Relaxed point defects in TaAlO4 (Pbcn)

Each is one defect in a periodic cell, named by the atoms that it adds and removes. Nearby atoms may have rearranged, and its site needn't be the most stable one. Unless it was free, the lattice is the bulk crystal's, which may come from another functional.

One interstitial Au atom (Al16AuO64Ta16, charge +3), loosely relaxed in r2SCAN:
97
Lattice="0 0 -9.5181 8.9454 0 -4.759 0 -11.2862 0" pbc="T T T"
Ta 8.922 -9.464 -13.065
Al 8.91 -6.34 -13.068
O 7.877 -7.776 -12.371
O 7.707 -10.664 -12.27
O 7.899 -4.983 -12.253
O 7.681 -2.12 -12.28
O 5.641 -9.212 -11.575
O 5.474 -6.288 -11.538
O 5.428 -3.558 -11.54
O 5.644 -0.654 -11.549
Ta 6.63 -7.671 -10.849
Al 4.422 -4.927 -10.76
Ta 8.897 -1.905 -10.762
Al 6.684 -10.595 -10.73
Ta 4.482 -1.903 -10.68
Ta 2.218 -7.66 -10.519
O 7.955 -6.38 -10.125
O 3.205 -9.24 -9.914
O 7.687 -9.151 -9.925
O 3.399 -6.265 -9.905
O 3.505 -3.569 -9.879
O 7.957 -3.552 -9.882
O 3.26 -0.663 -9.884
O 7.755 -0.629 -9.903
O 1.161 -10.667 -9.153
O 5.675 -10.647 -9.189
O 5.275 -7.872 -9.244
O 0.974 -7.763 -9.055
O 1.054 -5.003 -9.13
O 5.58 -5.045 -9.135
O 1.239 -2.12 -9.095
O 5.703 -2.029 -9.125
Al 4.315 -6.42 -8.357
Au 7.004 -6.354 -8.422
Ta 4.515 -9.459 -8.295
Ta 2.237 -3.742 -8.298
Ta 6.771 -3.525 -8.253
Al 2.248 -0.749 -8.318
Al 6.744 -0.65 -8.339
O 3.415 -7.799 -7.584
O 3.235 -10.662 -7.509
O 7.761 -10.586 -7.518
O 3.428 -5.054 -7.475
O 3.246 -2.121 -7.523
O 7.739 -1.998 -7.518
O 7.915 -7.816 -7.442
O 7.882 -4.617 -7.273
O 5.563 -6.395 -6.858
O 1.028 -6.29 -6.787
O 5.427 -3.51 -6.766
O 1.172 -0.658 -6.783
O 5.661 -0.606 -6.801
O 1.171 -9.213 -6.74
O 5.68 -9.175 -6.741
O 1.021 -3.542 -6.731
Ta 2.188 -7.622 -6.113
Al 2.22 -10.609 -5.958
Al 6.708 -10.585 -5.97
Ta 4.472 -1.866 -5.955
Al 0.05 -4.914 -5.883
Al 4.426 -4.848 -5.941
Ta 6.743 -7.62 -5.751
O 3.256 -9.203 -5.206
O 7.712 -9.203 -5.153
O 3.336 -6.346 -5.08
O 7.926 -6.278 -5.143
O 3.463 -3.498 -5.143
O 7.972 -3.491 -5.073
O 3.253 -0.639 -5.111
O 7.731 -0.632 -5.113
O 5.509 -5.046 -4.455
O 1.181 -10.626 -4.411
O 5.634 -10.649 -4.416
O 1.133 -7.768 -4.405
O 1.158 -4.969 -4.374
O 1.192 -2.074 -4.368
O 5.683 -2.122 -4.392
O 5.449 -7.774 -4.334
Ta 4.388 -9.449 -3.639
Ta 0.027 -9.347 -3.595
Al 1.942 -6.391 -3.551
Al 4.549 -6.369 -3.584
Ta 6.713 -3.763 -3.586
Ta 2.221 -3.532 -3.574
Al 6.658 -0.757 -3.587
Al 2.194 -0.679 -3.567
O 3.305 -7.645 -2.841
O 3.322 -5.073 -2.836
O 3.257 -2.049 -2.77
O 3.231 -10.627 -2.74
O 1.188 -9.168 -1.982
O 1.131 -6.329 -1.96
O 1.177 -0.642 -2.009
O 1.073 -3.49 -1.945
Al 2.203 -10.599 -1.185
Al 0.109 -4.926 -1.203
Ta 0.017 -1.895 -1.113

One interstitial Au atom (Al16AuO64Ta16, charge +1), loosely relaxed in r2SCAN:
97
Lattice="0 0 -9.5181 8.9454 0 -4.759 0 -11.2862 0" pbc="T T T"
O 7.911 -10.867 -12.652
O 7.946 -7.7 -12.314
O 7.936 -4.994 -12.254
O 7.696 -2.153 -12.254
O 5.521 -9.132 -11.542
O 5.531 -6.303 -11.507
O 5.523 -3.578 -11.496
O 5.559 -0.675 -11.526
Au 7.811 -10.187 -10.793
Al 4.731 -10.536 -10.702
Ta 6.731 -7.579 -10.704
Ta 2.296 -7.501 -10.726
Al 4.514 -4.975 -10.692
Al 8.931 -4.931 -10.686
Ta 4.506 -2.112 -10.703
O 3.404 -9.288 -9.955
O 3.456 -6.289 -9.857
O 7.911 -6.282 -9.879
O 3.47 -3.592 -9.903
O 7.959 -3.569 -9.882
O 3.404 -0.583 -9.95
O 7.859 -0.876 -9.712
O 7.66 -8.794 -9.401
O 1.267 -10.631 -9.141
O 5.584 -10.605 -9.109
O 1.068 -7.748 -9.145
O 5.438 -7.736 -9.104
O 1.085 -4.989 -9.143
O 5.537 -4.993 -9.133
O 1.297 -2.096 -9.145
O 5.695 -2.13 -9.106
Ta 0.04 -9.351 -8.339
Al 0.051 -6.352 -8.326
Al 4.503 -6.339 -8.307
Ta 6.752 -3.752 -8.304
Ta 2.245 -3.738 -8.282
Al 2.287 -0.715 -8.328
Al 6.673 -0.717 -8.347
Ta 4.5 -9.279 -8.12
O 7.764 -10.668 -7.486
O 3.295 -10.634 -7.487
O 3.461 -7.714 -7.509
O 3.463 -4.987 -7.489
O 7.945 -5.006 -7.478
O 3.285 -2.101 -7.536
O 7.725 -2.144 -7.496
O 8.048 -7.691 -7.375
O 1.298 -9.131 -6.754
O 1.051 -6.277 -6.772
O 5.548 -6.296 -6.754
O 1.235 -0.648 -6.752
O 5.677 -0.638 -6.77
O 5.748 -9.171 -6.667
O 1.041 -3.579 -6.73
O 5.514 -3.538 -6.726
Al 2.245 -10.569 -5.95
Ta 4.499 -1.907 -5.951
Al 6.763 -10.585 -5.92
Ta 2.201 -7.493 -5.896
Ta 6.814 -7.478 -5.93
Al 4.505 -4.912 -5.935
Ta 0.035 -1.951 -5.945
O 3.259 -9.166 -5.205
O 3.486 -3.542 -5.153
O 7.733 -0.723 -5.183
O 7.742 -9.157 -5.147
O 3.467 -6.284 -5.119
O 7.954 -6.227 -5.088
O 7.99 -3.533 -5.139
O 3.325 -0.629 -5.101
O 5.686 -10.663 -4.394
O 1.066 -5.029 -4.396
O 5.539 -5.011 -4.382
O 1.299 -2.14 -4.369
O 5.698 -2.145 -4.359
O 1.286 -10.617 -4.34
O 1.064 -7.755 -4.323
O 5.515 -7.728 -4.343
Ta 4.519 -9.303 -3.761
Al 0.024 -6.366 -3.562
Ta 2.258 -3.759 -3.586
Ta 6.778 -3.768 -3.61
Al 2.303 -0.758 -3.56
Al 4.487 -6.344 -3.548
Al 6.655 -0.796 -3.544
Ta 0.076 -9.419 -3.431
O 3.433 -7.728 -2.803
O 3.264 -2.136 -2.755
O 3.406 -10.589 -2.658
O 3.469 -4.993 -2.727
O 1.109 -6.263 -2.003
O 1.047 -3.534 -1.996
O 1.236 -0.617 -2.032
O 1.259 -9.16 -1.911
Al 2.165 -10.561 -1.174
Al 0.07 -4.895 -1.189
Ta 0.024 -1.9 -1.216

One interstitial Au atom (Al16AuO64Ta16, charge +2, atomic moments summing to 0.9 μB), loosely relaxed in r2SCAN:
97
Lattice="0 0 -9.5181 8.9454 0 -4.759 0 -11.2862 0" pbc="T T T"
O 7.934 -10.881 -12.649
O 7.939 -7.769 -12.256
O 7.699 -2.16 -12.252
O 7.923 -5.011 -12.242
O 5.607 -9.151 -11.515
O 5.518 -6.278 -11.512
O 5.518 -3.578 -11.501
O 5.57 -0.671 -11.53
Au 7.783 -10.211 -10.821
Al 4.742 -10.536 -10.696
Ta 2.309 -7.499 -10.733
Ta 6.686 -7.503 -10.668
Al 4.495 -4.957 -10.689
Al 8.933 -4.92 -10.681
Ta 4.514 -2.106 -10.715
O 3.42 -9.282 -9.956
O 3.417 -0.576 -9.954
O 3.453 -6.285 -9.852
O 7.906 -6.273 -9.857
O 3.466 -3.583 -9.905
O 7.959 -3.553 -9.882
O 7.859 -0.795 -9.755
O 7.664 -8.835 -9.425
O 1.288 -10.643 -9.155
O 1.3 -2.095 -9.151
O 5.584 -10.601 -9.099
O 1.071 -7.754 -9.135
O 5.442 -7.724 -9.096
O 1.075 -5 -9.131
O 5.531 -4.989 -9.135
O 5.707 -2.123 -9.118
Ta 0.087 -9.35 -8.415
Al 0.033 -6.364 -8.304
Al 4.486 -6.332 -8.3
Ta 2.241 -3.74 -8.296
Ta 6.751 -3.749 -8.299
Al 2.303 -0.729 -8.335
Al 6.675 -0.712 -8.35
Ta 4.494 -9.29 -8.108
O 7.766 -10.666 -7.484
O 3.287 -10.635 -7.484
O 3.441 -7.725 -7.508
O 3.453 -4.985 -7.485
O 7.94 -5.008 -7.469
O 3.288 -2.106 -7.537
O 7.733 -2.125 -7.519
O 8.041 -7.695 -7.387
O 1.038 -6.285 -6.761
O 5.535 -6.293 -6.753
O 1.238 -0.662 -6.759
O 5.675 -0.634 -6.77
O 1.237 -9.17 -6.739
O 5.745 -9.169 -6.661
O 1.035 -3.571 -6.734
O 5.513 -3.534 -6.729
Ta 0.048 -1.962 -5.96
Ta 4.501 -1.904 -5.952
Al 2.242 -10.581 -5.948
Al 6.762 -10.592 -5.924
Ta 2.193 -7.492 -5.89
Ta 6.802 -7.474 -5.943
Al 4.494 -4.901 -5.936
O 3.261 -9.171 -5.206
O 7.753 -9.163 -5.154
O 3.479 -3.537 -5.152
O 7.739 -0.723 -5.183
O 3.455 -6.289 -5.118
O 7.95 -6.247 -5.072
O 7.987 -3.532 -5.139
O 3.322 -0.625 -5.101
O 5.697 -10.661 -4.389
O 1.063 -5.026 -4.392
O 5.532 -5.009 -4.388
O 1.283 -2.131 -4.372
O 5.698 -2.149 -4.36
O 1.276 -10.611 -4.342
O 1.065 -7.755 -4.317
O 5.521 -7.724 -4.338
Ta 4.528 -9.304 -3.775
Al 0.029 -6.359 -3.55
Al 4.483 -6.335 -3.557
Ta 2.254 -3.754 -3.585
Ta 6.775 -3.77 -3.615
Al 2.298 -0.761 -3.567
Al 6.663 -0.805 -3.553
Ta 0.081 -9.417 -3.41
O 3.466 -7.74 -2.791
O 3.261 -2.132 -2.759
O 3.427 -10.573 -2.658
O 3.456 -4.998 -2.728
O 1.108 -6.271 -1.995
O 1.043 -3.537 -1.993
O 1.242 -0.611 -2.036
O 1.269 -9.158 -1.901
Al 2.188 -10.566 -1.188
Al 0.065 -4.898 -1.177
Ta 0.029 -1.902 -1.224

One interstitial Au atom (Al16AuO64Ta16, charge +4, atomic moments summing to 0.9 μB), loosely relaxed in r2SCAN:
97
Lattice="0 0 -9.5181 8.9454 0 -4.759 0 -11.2862 0" pbc="T T T"
Al 8.932 -6.324 -13.082
O 7.894 -7.761 -12.392
O 7.714 -10.655 -12.269
O 7.893 -4.993 -12.252
O 7.689 -2.125 -12.296
O 5.631 -9.211 -11.555
O 5.468 -6.286 -11.534
O 5.429 -3.564 -11.541
O 5.65 -0.655 -11.547
Ta 6.653 -7.68 -10.936
Al 4.408 -4.926 -10.767
Ta 8.899 -1.902 -10.773
Al 6.688 -10.594 -10.725
Ta 4.472 -1.907 -10.714
Ta 2.215 -7.658 -10.53
O 7.906 -6.371 -10.055
O 3.266 -9.215 -9.902
O 7.693 -9.135 -9.932
O 3.404 -6.271 -9.907
O 3.505 -3.568 -9.876
O 7.938 -3.548 -9.889
O 3.274 -0.664 -9.882
O 7.755 -0.63 -9.902
O 1.198 -10.667 -9.157
O 5.681 -10.627 -9.181
O 5.4 -7.766 -9.189
O 0.987 -7.768 -9.054
O 1.056 -5.001 -9.144
O 5.552 -5.029 -9.101
O 1.237 -2.124 -9.099
O 5.7 -2.025 -9.127
Au 6.928 -6.362 -8.353
Ta 0.006 -9.484 -8.314
Ta 4.512 -9.47 -8.267
Al 4.274 -6.391 -8.344
Ta 2.225 -3.74 -8.294
Ta 6.734 -3.481 -8.289
Al 2.262 -0.761 -8.322
Al 6.749 -0.638 -8.337
O 3.425 -7.802 -7.591
O 3.256 -10.667 -7.5
O 7.767 -10.585 -7.515
O 3.408 -5.049 -7.454
O 3.251 -2.125 -7.521
O 7.736 -2.02 -7.519
O 7.898 -7.813 -7.421
O 7.889 -4.722 -7.381
O 5.54 -6.387 -6.814
O 1.006 -6.294 -6.775
O 5.443 -3.516 -6.767
O 1.179 -0.653 -6.792
O 5.667 -0.605 -6.802
O 1.18 -9.216 -6.744
O 5.681 -9.166 -6.729
O 1.01 -3.544 -6.731
Ta 2.184 -7.614 -6.113
Al 2.216 -10.611 -5.951
Al 6.715 -10.59 -5.966
Al 0.024 -4.919 -5.876
Al 4.43 -4.841 -5.934
Ta 4.475 -1.86 -5.949
Ta 6.748 -7.636 -5.712
O 3.255 -9.204 -5.209
O 7.722 -9.208 -5.143
O 3.332 -6.352 -5.079
O 7.928 -6.277 -5.147
O 3.466 -3.492 -5.144
O 7.959 -3.524 -5.12
O 3.253 -0.636 -5.107
O 7.739 -0.634 -5.111
O 1.176 -10.624 -4.407
O 5.64 -10.645 -4.413
O 1.131 -7.77 -4.408
O 1.153 -4.974 -4.385
O 5.505 -5.047 -4.446
O 1.186 -2.072 -4.376
O 5.686 -2.123 -4.393
O 5.449 -7.776 -4.306
Ta 4.38 -9.457 -3.65
Ta 0.025 -9.343 -3.6
Al 1.94 -6.391 -3.555
Al 4.537 -6.363 -3.581
Ta 6.715 -3.763 -3.594
Ta 2.21 -3.539 -3.597
Al 6.663 -0.756 -3.586
Al 2.185 -0.681 -3.566
O 3.303 -7.651 -2.842
O 3.311 -5.072 -2.839
O 3.247 -2.054 -2.771
O 3.235 -10.635 -2.737
O 1.202 -9.172 -1.977
O 1.13 -6.334 -1.963
O 1.041 -3.501 -1.97
O 1.179 -0.65 -2.004
Al 2.228 -10.601 -1.186
Al 0.094 -4.936 -1.225
Ta 0.022 -1.898 -1.112
